Relaxed structures: amorphous Si76La24 oxynitride with 25% N

A learned potential made each cell by melting and quenching, and DFT then relaxed it at 0 K.

A cell of the glass, with its volume free (La9N15O47Si28), relaxed in r2SCAN+rVV10:
99
Lattice="11.0172 0 0 0 11.0172 0 0 0 11.0172" pbc="T T T"
O 9.285 6.551 0.116
Si 6.536 9.926 0.059
O 5.385 0.109 0.346
O 7.019 2.12 0.422
O 9.693 2.956 0.416
O 8.065 10.081 0.502
O 5.942 8.514 0.599
N 4.396 2.779 0.686
La 0.172 5.02 0.826
Si 6.017 6.899 0.83
O 4.478 6.337 0.949
O 2.055 7.037 1.019
O 1.521 9.951 1.044
O 10.96 0.846 1.515
Si 10.205 2.3 1.856
Si 7.287 2.353 2.028
Si 3.515 3.234 1.985
Si 3.189 6.274 1.957
N 2.707 4.677 2.106
O 6.901 3.905 2.235
Si 0.655 10.584 2.211
O 2.532 1.941 2.343
O 6.683 6.567 2.285
O 10.548 9.407 2.531
N 8.762 1.773 2.636
N 0.074 3.455 2.607
O 0.051 6.267 2.888
N 6.441 1.141 2.984
Si 7.004 5.25 3.17
O 4.519 3.084 3.438
O 3.427 6.985 3.382
O 8.185 10.065 3.418
O 1.358 0.007 3.61
O 8.57 5.283 3.597
Si 7.973 0.648 3.65
Si 2.386 1.263 3.821
Si 9.494 9.193 3.75
Si 9.867 6.211 3.919
Si 5.178 1.576 3.969
O 3.904 0.593 4.102
O 9.158 7.678 4.064
La 1.255 4.448 4.28
N 6.186 5.106 4.628
Si 5.118 3.907 4.923
Si 3.173 7.462 4.951
O 2.747 9.014 4.964
O 10.148 9.857 5.09
N 1.943 2.103 5.175
N 5.817 2.377 5.328
O 10.328 5.497 5.32
N 8.224 0.837 5.371
O 2.033 6.503 5.587
O 3.712 4.092 5.7
O 4.589 7.298 5.766
Si 9.252 10.699 6.151
Si 7.059 1.774 6.314
La 8.128 5.204 6.349
La 2.038 10.49 6.347
Si 2.747 2.923 6.443
O 7.016 7.384 6.927
O 10.501 0.298 7.044
O 3.732 1.816 7.119
O 7.808 2.981 7.106
Si 5.382 7.03 7.143
O 9.632 7.277 7.089
N 6.291 0.623 7.338
N 8.34 9.746 7.252
N 1.698 3.79 7.413
Si 8.366 8.083 7.606
O 5.406 5.508 7.669
La 0.892 6.404 7.668
O 2.281 8.614 7.719
Si 4.772 1.029 8.136
O 4.851 8.092 8.257
Si 7.376 10.739 8.277
N 3.738 10.719 8.49
Si 10.286 0.728 8.622
O 10.567 2.322 8.634
Si 3.582 9.041 8.626
Si 0.906 3.351 8.835
O 8.429 5.298 8.778
O 8.632 0.686 8.908
O 8.286 7.911 9.247
N 5.294 2.101 9.339
O 0.173 4.687 9.386
O 6.567 9.993 9.423
La 8.351 3.141 9.599
O 2.735 6.188 9.571
O 0.145 10.831 9.579
La 4.54 4.72 9.715
O 1.816 2.569 9.924
O 0.662 7.685 9.928
Si 8.14 6.388 9.979
O 3.145 8.751 10.2
Si 2.174 7.443 10.446
La 2.455 0.496 10.64
N 6.61 5.998 10.559
Si 5.453 1.738 10.962
La 10.025 8.957 10.982

A cell of the glass, with its volume free (La9N17O48Si30), relaxed in r2SCAN+rVV10:
104
Lattice="11.0884 0 0 0 11.0884 0 0 0 11.0884" pbc="T T T"
N 8.768 11.07 0.106
O 2.206 7.788 0.228
N 7.474 8.448 0.246
O 3.528 3.123 0.343
O 10.086 3.93 0.32
Si 8.46 7.137 0.373
La 2.644 5.154 0.451
O 9.975 7.715 0.773
O 5.943 10.356 0.818
O 5.853 4.428 0.928
Si 3.257 0.278 1.27
O 1.799 0.898 1.308
O 7.853 6.128 1.517
O 3.257 9.771 1.634
Si 10.773 4.283 1.746
Si 9.202 0.424 1.761
O 1.088 3.448 1.752
O 0.269 5.838 1.762
Si 2.545 8.29 1.775
Si 6.779 5.022 2.112
Si 10.904 7.405 2.084
N 10.432 1.426 2.177
N 3.806 7.253 2.177
La 5.941 8.45 2.235
O 7.716 1.043 2.302
Si 0.904 1.854 2.302
O 4.199 0.935 2.397
O 9.341 10.056 2.599
N 1.157 8.189 2.674
O 3.321 4.664 2.921
N 7.459 3.815 2.994
O 5.786 5.947 3.024
O 10.021 4.232 3.144
Si 4.139 6.094 3.325
Si 7.345 2.143 3.421
O 9.878 7.577 3.404
Si 4.825 0.591 3.828
N 1.837 2.156 3.795
Si 9.306 9.079 3.862
O 5.897 1.778 4.115
Si 2.519 3.751 4.1
O 7.688 8.804 4.145
N 5.393 10.115 4.084
Si 8.771 3.967 4.151
N 8.503 2.357 4.643
O 1.275 4.638 4.603
N 3.904 6.448 4.948
O 3.715 0.791 5.05
La 0.932 6.849 4.959
Si 6.771 9.874 5.032
Si 2.048 1.172 5.206
O 3.776 3.724 5.242
O 10.094 9.512 5.209
O 7.77 11.076 5.296
N 8.97 4.966 5.478
N 1.354 10.794 5.605
O 6.142 4.754 5.74
Si 4.528 5.124 5.787
Si 8.39 1.353 6.031
O 7.323 7.059 6.128
La 3.571 9.454 6.144
Si 7.569 5.459 6.248
Si 10.82 10.695 6.197
O 6.209 9.267 6.45
N 10.003 1.093 6.534
O 1.891 2.158 6.499
La 11.045 3.584 6.572
O 1.819 7.948 6.763
La 4.955 1.984 7.062
O 1.237 5.515 7.053
N 7.323 1.807 7.276
Si 6.924 8.058 7.349
O 4.268 5.151 7.4
O 3.928 11.006 7.625
O 10.916 10.093 7.719
O 7.601 5.315 7.883
Si 1.581 6.805 7.958
O 5.614 7.404 8.122
O 8.145 8.56 8.214
La 1.71 0.597 8.525
Si 4.559 6.255 8.55
N 9.851 4.06 8.737
O 3.354 2.342 8.825
N 3.051 6.97 8.945
O 0.356 7.13 8.921
La 8.613 1.652 9.148
Si 8.561 5.022 9.143
La 10.148 8.806 9.364
O 1.845 9.541 9.45
O 0.048 2.026 9.626
O 6.496 10.588 9.641
O 5.102 5.338 9.813
Si 2.832 8.396 9.927
O 5.603 2.615 9.967
Si 10.948 3.622 9.977
O 1.219 4.455 10.036
O 7.577 4.075 10.082
O 8.761 6.371 10.054
O 4.353 8.969 10.214
Si 4.011 2.18 10.272
Si 6.01 4.124 10.445
Si 5.07 10.404 10.452
N 3.906 0.518 10.76
Si 7.416 10.098 11.029

A cell of the glass, with its volume free (La9N15O47Si28), relaxed in r2SCAN+rVV10:
99
Lattice="10.7956 0 0 0 10.7956 0 0 0 10.7956" pbc="T T T"
O 7.883 7.012 0.078
Si 6.683 5.814 0.196
O 6.949 10.772 0.34
O 4.236 0.33 0.414
N 2.915 7.269 0.432
La 1.527 9.378 0.468
N 7.296 4.34 0.623
O 5.27 8.711 0.559
O 9.397 1.443 0.687
N 1.448 1.675 0.832
O 0.94 4.598 0.879
Si 5.524 10.235 0.936
O 5.452 6.253 1.17
Si 4.381 7.485 1.175
Si 8.062 0.69 1.314
O 10.584 8.232 1.531
Si 0.013 1.342 1.683
La 9.849 5.954 1.823
La 2.773 3.598 1.926
O 7.236 1.886 1.968
O 0.149 10.531 1.997
Si 7.028 3.519 2.077
O 8.557 10.294 2.26
O 5.512 10.45 2.517
Si 9.846 9.289 2.575
O 8.448 3.965 2.849
O 4.177 7.849 2.77
N 5.522 3.659 2.862
O 8.829 7.975 3.147
N 10.583 2.024 3.204
O 2.589 5.147 3.738
N 2.214 9.502 3.729
Si 9.723 3.38 3.756
N 10.668 4.737 3.815
O 0.796 7.125 3.893
O 6.52 7.073 3.919
O 3.558 2.125 3.959
Si 5.119 2.597 4.11
Si 3.647 8.714 4.054
Si 5.892 10.547 4.073
O 10.419 9.53 4.204
Si 7.661 8.091 4.256
O 7.239 9.686 4.335
La 4.814 5.764 4.412
O 6.09 1.301 4.472
Si 1.16 5.583 4.459
Si 1.007 8.611 4.522
La 1.608 0.93 4.657
O 4.639 9.84 4.791
O 8.87 2.872 5.101
O 3.683 7.627 5.265
O 5.356 3.615 5.435
O 8.163 7.826 5.81
La 8.89 0.271 5.867
O 8.099 5.286 5.925
O 1.252 5.696 6.057
O 1.265 8.585 6.11
Si 8.545 3.786 6.439
O 10.743 1.525 6.689
Si 7.646 6.597 6.738
O 2.604 0.332 6.75
O 6.987 10.43 6.797
O 2.002 2.905 6.925
O 6.024 6.416 6.948
O 4.622 1.871 7.018
Si 5.638 3.157 7.005
N 7.28 3.066 7.339
La 3.528 8.965 7.264
Si 3.048 1.724 7.395
N 9.896 3.998 7.407
O 9.924 9.618 7.353
Si 0.37 2.904 7.469
La 0.189 7.027 7.481
N 4.719 4.199 8.058
O 8.483 6.784 8.161
Si 5.133 5.864 8.272
Si 6.865 10.275 8.38
N 3.881 6.883 8.503
N 5.239 10.524 8.78
O 8.38 0.252 8.902
O 7.067 8.731 8.917
Si 9.887 10.191 8.857
O 1.757 8.215 9.019
N 3.073 1.767 9.169
N 0.591 2.995 9.261
O 1.491 5.69 9.298
O 6.259 5.814 9.433
N 0.457 0.142 9.525
La 8.51 3.171 9.524
Si 4.195 3.364 9.465
Si 8.24 7.809 9.482
Si 2.628 6.907 9.608
Si 4.574 0.892 9.694
O 9.579 8.727 9.713
Si 1.277 1.567 9.946
O 5.422 2.315 9.862
Si 0.576 4.561 10.094
O 9.829 5.072 10.136
O 3.593 4.199 10.639

A cell of the glass, with its volume free (La9N15O45Si27), relaxed in r2SCAN+rVV10:
96
Lattice="10.9021 0 0 0 10.9021 0 0 0 10.9021" pbc="T T T"
O 2.833 0.154 0.045
Si 10.618 3.441 0.11
N 8.884 3.633 0.154
Si 7.766 5.133 0.186
O 7.436 1.364 0.418
O 0.477 2.024 0.62
O 6.157 4.85 0.675
O 4.738 9.473 0.724
Si 4.558 4.581 0.909
O 0.435 4.651 0.905
N 7.811 9.748 1.217
O 8.396 6.162 1.269
O 4.267 3.066 1.43
O 0.438 7.446 1.387
Si 1.55 8.652 1.448
Si 8.051 0.505 1.689
N 0.82 10.112 1.726
La 4.987 0.751 1.824
O 3.889 5.882 1.783
Si 0.312 0.822 1.856
La 6.036 7.812 1.944
N 9.579 0.826 2.199
O 2.635 8.039 2.552
La 9.729 9.066 2.659
La 10.279 5.497 2.844
O 7.037 0.975 2.865
Si 2.952 6.509 3.011
O 1.045 1.482 3.188
O 6.215 5.882 3.26
O 5.165 9.592 3.382
O 1.747 5.586 3.521
O 2.945 10.813 4.102
O 3.931 6.63 4.319
O 9.685 7.344 4.276
O 9.201 10.17 4.537
Si 1.807 1.041 4.569
La 8.818 1.724 4.566
O 9.97 3.916 4.624
Si 4.413 10.289 4.622
Si 5.511 6.149 4.653
O 5.136 0.846 4.864
O 6.295 7.456 5.207
N 2.38 2.383 5.377
O 0.803 0.167 5.594
O 6.917 2.645 5.606
La 2.758 4.849 5.846
O 5.233 5.14 5.866
Si 9.792 7.16 5.909
O 7.137 9.728 5.907
Si 5.728 1.725 6.089
O 0.562 6.978 6.093
N 4.513 9.401 6.097
Si 8.731 9.975 6.081
Si 9.82 4.353 6.218
Si 6.035 8.645 6.242
N 8.98 5.79 6.411
N 8.908 0.546 6.782
O 4.579 2.678 6.753
O 0.483 4.402 6.844
Si 3.047 2.072 6.901
N 9.439 8.6 6.859
N 1.999 9.045 7.125
Si 1.212 10.621 7.13
N 9.087 3.224 7.215
O 5.902 0.746 7.392
Si 1.387 7.51 7.393
N 2.791 0.451 7.488
La 7.071 4.628 7.482
Si 3.511 9.751 7.452
O 0.301 1.786 7.72
O 6.177 8.04 7.75
Si 9.516 1.691 7.763
O 2.405 6.374 7.905
N 2.505 3.233 8.024
Si 0.849 3.298 7.99
O 0.079 10.283 8.288
Si 10.108 8.901 8.423
O 0.274 7.644 8.664
Si 6.151 0.964 8.976
N 4.198 9.307 8.999
O 7.023 2.422 9.083
Si 5.871 8.924 9.082
O 9.356 1.52 9.427
N 6.845 10.336 9.369
O 0.402 3.775 9.517
O 7.619 5.431 9.529
O 9.194 8.988 9.762
O 4.919 1.304 9.939
Si 8.192 2.303 10.235
La 2.897 2.323 10.25
La 1.694 6.107 10.285
O 6.658 8.104 10.314
O 3.606 4.74 10.479
Si 7.778 9.399 10.468
Si 3.529 9.666 10.569
O 2.384 8.476 10.891

A cell of the glass, with its volume free (La9N15O45Si27), relaxed in r2SCAN+rVV10:
96
Lattice="11.0243 0 0 0 11.0243 0 0 0 11.0243" pbc="T T T"
O 9.064 6.63 0.07
O 7.084 1.819 0.166
O 10.071 9.23 0.341
O 1.945 1.028 0.364
Si 1.094 4.298 0.424
Si 8.52 9.738 0.461
N 4.84 4.635 0.972
O 4.526 7.39 1.037
Si 3.451 8.63 1.01
O 7.534 8.561 1.02
O 10.656 4.3 1.218
Si 3.736 3.255 1.297
La 0.224 7.233 1.295
O 6.892 6.042 1.384
Si 8.146 7.101 1.357
O 4.208 9.973 1.381
O 8.489 10.919 1.544
Si 5.275 6.142 1.649
N 2.184 3.783 1.661
La 6.976 3.288 1.771
O 9.313 2.217 2.196
O 2.306 8.44 2.254
N 4.529 2.329 2.442
Si 10.131 3.571 2.61
N 9.144 7.106 2.691
Si 8.613 0.823 2.839
N 1.262 5.855 3.134
Si 1.757 4.249 3.242
O 8.913 4.521 3.203
O 7.124 1.375 3.267
O 5.158 6.288 3.258
O 0.596 10.081 3.323
La 5.022 10.96 3.273
Si 1.912 9.181 3.645
N 0.371 3.322 3.677
Si 8.946 6.034 3.948
Si 4.507 2.976 3.999
O 5.895 3.943 4.106
N 9.221 0.137 4.196
N 3.115 3.962 4.338
O 3.068 9.935 4.433
Si 5.892 5.535 4.495
Si 0.84 6.445 4.607
Si 10.773 10.782 4.558
O 7.425 6.059 4.699
O 1.334 8.014 4.676
O 10.26 6.19 4.991
O 0.644 1.07 5.053
O 4.668 1.806 5.09
Si 10.972 2.61 5.198
O 9.384 2.745 5.321
O 6.006 10.334 5.326
O 4.726 5.703 5.665
Si 3.223 4.888 5.793
O 1.876 5.886 5.823
O 10.86 9.756 5.835
La 7.718 1.312 5.863
O 0.91 3.231 6.324
La 2.755 1.684 6.625
Si 5.343 9.8 6.708
O 4.831 8.237 6.801
La 2.392 8.759 6.884
O 6.933 4.404 7.129
O 3.958 10.597 7.101
O 3.317 4.082 7.164
N 9.803 0.783 7.302
Si 10.327 10.233 7.33
O 9.13 9.255 7.811
O 6.568 9.976 7.789
La 5.719 6.335 7.914
La 0.612 4.911 8.087
O 0.691 9.894 8.154
O 10.036 3.43 8.325
O 2.191 6.984 8.348
Si 9.53 1.95 8.453
N 7.718 2.113 8.589
Si 7.224 3.781 8.58
O 10.048 6.421 8.647
Si 7.738 9.235 8.68
O 2.166 1.325 8.801
N 7.468 7.582 9.012
O 5.716 4.04 9.296
O 7.974 4.93 9.503
Si 8.68 6.439 9.458
O 3.938 5.843 9.759
Si 2.488 6.804 9.939
Si 7.909 1.078 10.038
O 9.607 1.292 10.01
N 7.84 10.354 10.028
Si 2.275 2.069 10.211
O 1.087 3.238 10.202
Si 4.521 4.386 10.293
La 0.846 10.43 10.376
N 3.683 2.946 10.613
N 1.369 5.792 10.731
N 2.475 8.354 10.673

A cell of the glass, with its volume free (La8N16O46Si29), relaxed in r2SCAN+rVV10:
99
Lattice="11.0957 0 0 0 11.0957 0 0 0 11.0957" pbc="T T T"
Si 8.405 0.401 0.114
O 1.649 4.063 0.078
La 11.091 2.593 0.221
O 2.149 1.431 0.316
O 7.244 1.536 0.392
Si 4.971 3.832 0.525
O 2.073 6.588 0.547
N 0.051 8.42 0.514
O 4.726 0.336 0.72
Si 2.325 5.079 1.075
Si 5.982 1.143 1.331
O 3.939 4.873 1.253
O 9.12 10.837 1.425
O 7.602 7.745 1.503
Si 0.711 9.281 1.736
N 5.426 2.744 1.863
N 0.566 10.933 1.871
O 2.291 8.903 2.274
O 6.612 11.085 2.352
Si 10.193 0.408 2.5
La 2.721 0.487 2.477
N 9.902 2.079 2.496
O 1.478 4.923 2.479
Si 7.971 7.625 3.031
O 8.956 6.363 3.289
Si 4.762 2.671 3.449
O 0.279 8.677 3.42
O 3.133 2.667 3.495
O 8.812 8.859 3.662
Si 1.93 8.336 3.812
Si 6.539 0.325 3.922
O 5.038 1.083 3.899
Si 8.957 2.427 3.858
O 8.49 3.973 3.938
Si 1.36 5.372 4.009
O 6.684 7.546 4.015
O 7.609 1.521 4.161
N 10.111 10.965 4.161
Si 9.233 5.295 4.441
N 2.025 6.828 4.464
Si 10.136 9.307 4.458
O 10.888 5.245 4.582
N 1.32 1.28 4.719
O 5.314 3.534 4.727
O 2.686 9.436 4.766
O 2.164 4.336 4.989
N 6.402 10.199 5.11
Si 2.148 2.677 5.158
Si 10.836 0.973 5.282
O 9.789 2.261 5.289
Si 6.401 8.399 5.37
O 8.744 5.696 5.942
N 4.861 7.953 5.851
O 3.49 2.204 6.048
N 10.558 8.774 5.988
Si 3.562 8.935 6.122
Si 4.998 2.833 6.218
O 5.9 1.498 6.488
La 3.858 5.837 6.492
Si 5.739 10.949 6.543
O 1.181 2.833 6.71
N 7.529 7.986 6.654
O 4.128 10.456 6.668
La 0.306 6.619 6.823
N 10.676 0.377 6.885
N 2.521 8.095 7.16
O 4.958 4.009 7.258
Si 8.121 6.461 7.305
Si 10.516 9.845 7.302
La 2.065 0.636 7.423
O 1.984 5.074 7.769
N 6.66 10.545 7.861
La 8.547 1.423 7.974
Si 7.548 9.108 7.975
Si 1.164 3.709 8.116
O 6.994 5.566 8.133
O 9.141 9.638 8.23
N 9.481 6.596 8.336
O 0.733 9.674 8.343
O 7.251 2.997 8.748
Si 1.99 8.589 8.676
N 10.733 3.964 8.782
O 1.916 2.528 9.061
O 3.671 0.754 9.189
O 6.959 8.257 9.222
O 1.138 7.328 9.287
Si 7.108 4.455 9.392
Si 9.894 5.292 9.389
O 3.072 9.162 9.673
La 5.179 10.043 9.931
O 9.465 1.132 10.199
Si 3.049 1.9 10.153
O 8.518 4.828 10.152
O 4.204 2.946 10.517
O 7.613 10.273 10.562
O 6.06 4.594 10.668
O 10.628 5.994 10.721
La 8.741 8.144 10.76
Si 0.743 7.095 10.872
